Relaxed point defects in CdSiCu2Se4 (I-42m)

Each is one defect in a periodic cell, named by the atoms that it adds and removes. Nearby atoms may have rearranged, and its site needn't be the most stable one. Unless it was free, the lattice is the bulk crystal's, which may come from another functional.

One interstitial H atom (Cd6Cu12HSe24Si6, charge +1), loosely relaxed in r2SCAN:
49
Lattice="2.8671 -8.6014 -5.4467 2.8671 8.6014 -5.4467 8.6014 -2.8671 5.4467" pbc="T T T"
Cu 5.71 -2.84 -8.216
Cu 5.674 2.956 -8.07
Cu 8.895 -0.347 -7.775
Se 4.434 -4.405 -6.898
Se 6.97 -1.296 -6.851
Se 4.453 1.295 -6.861
Si 5.802 -5.613 -5.533
Cd 8.642 -2.84 -5.424
Si 5.739 0.043 -5.424
Cd 8.599 2.92 -5.39
Se 4.26 -6.819 -4.175
Se 7.012 -4.415 -4.003
Se 12.707 -4.422 -3.992
Se 4.461 -1.24 -4.01
Se 10.204 -1.236 -3.996
Se 7.019 1.312 -4.002
Se 4.451 4.494 -4.012
H 5.292 -7.694 -3.421
Cu 2.867 0.035 -2.756
Cu 8.604 -5.7 -2.748
Cu 5.737 -2.82 -2.724
Cu 11.448 -2.831 -2.687
Cu 8.599 0.031 -2.731
Cu 5.737 2.899 -2.735
Se 4.141 1.621 -1.454
Se 9.888 -9.829 -1.43
Se 7.356 -7.261 -1.376
Se 4.17 -4.1 -1.409
Se 9.857 -4.119 -1.428
Se 1.622 -1.565 -1.448
Se 7.332 -1.562 -1.442
Se 9.874 1.62 -1.428
Se 7.321 4.176 -1.44
Cd 11.371 5.625 -0.107
Si 8.635 -8.573 0.039
Cd 11.465 -5.664 0.003
Si 2.861 -2.849 0.006
Si 8.597 -2.831 0.004
Cd 11.466 0.036 -0.002
Cd 5.78 0.06 -0.04
Si 8.593 2.894 -0.007
Se 9.885 -1.553 1.427
Se 4.192 -1.549 1.382
Se 7.318 1.626 1.429
Se 9.89 -7.258 1.451
Se 7.329 -4.095 1.45
Cu 8.59 -5.688 2.747
Cu 5.732 -2.819 2.725
Cu 8.602 0.029 2.696

One interstitial H atom (Cd6Cu12HSe24Si6, charge -1), relaxed in r2SCAN:
49
Lattice="2.8671 -8.6014 -5.4467 2.8671 8.6014 -5.4467 8.6014 -2.8671 5.4467" pbc="T T T"
Cu 5.762 -2.802 -8.189
Cu 8.651 -0.018 -8.05
Cu 5.663 2.927 -8.027
Se 4.434 -4.352 -6.941
Se 7.052 -1.298 -6.817
Se 4.426 1.265 -6.819
Si 5.362 -6.113 -5.715
Si 5.755 -0.01 -5.432
Cd 2.875 2.901 -5.391
Cd 2.951 -8.508 -5.303
Cd 8.529 -2.992 -5.313
Se 6.876 -4.6 -4.14
Se 12.756 -4.433 -4.028
Se 4.488 -1.307 -4.026
Se 10.198 -1.288 -4.025
Se 7.05 1.301 -4.034
Se 4.491 4.5 -4
Se 4.438 -6.989 -3.738
Cu 8.532 -5.652 -2.812
Cu 5.799 -2.954 -2.811
Cu 2.942 0.001 -2.757
Cu 11.47 -2.874 -2.718
Cu 8.617 0.001 -2.735
Cu 5.833 2.93 -2.731
Se 7.331 -1.615 -1.465
Se 4.264 1.586 -1.516
Se 9.951 -9.831 -1.387
Se 7.397 -7.303 -1.407
Se 9.871 -4.157 -1.437
Se 4.156 -4.085 -1.4
Se 1.61 -1.526 -1.388
Se 9.896 1.6 -1.426
Se 7.379 4.218 -1.423
H 1.586 1.556 -1.05
Cd 5.759 0.003 -0.051
Si 8.636 -8.593 0.029
Cd 5.764 -5.714 -0.041
Cd 11.467 -5.735 -0.003
Si 8.623 -2.851 -0.015
Si 2.893 -2.809 0.025
Si 8.612 2.889 -0.013
Se 7.333 -4.115 1.42
Se 9.883 -1.583 1.441
Se 7.294 1.635 1.386
Se 9.88 -7.288 1.484
Se 4.185 -1.537 1.461
Cu 5.811 -2.797 2.745
Cu 8.608 0.094 2.674
Cu 8.611 -5.663 2.769
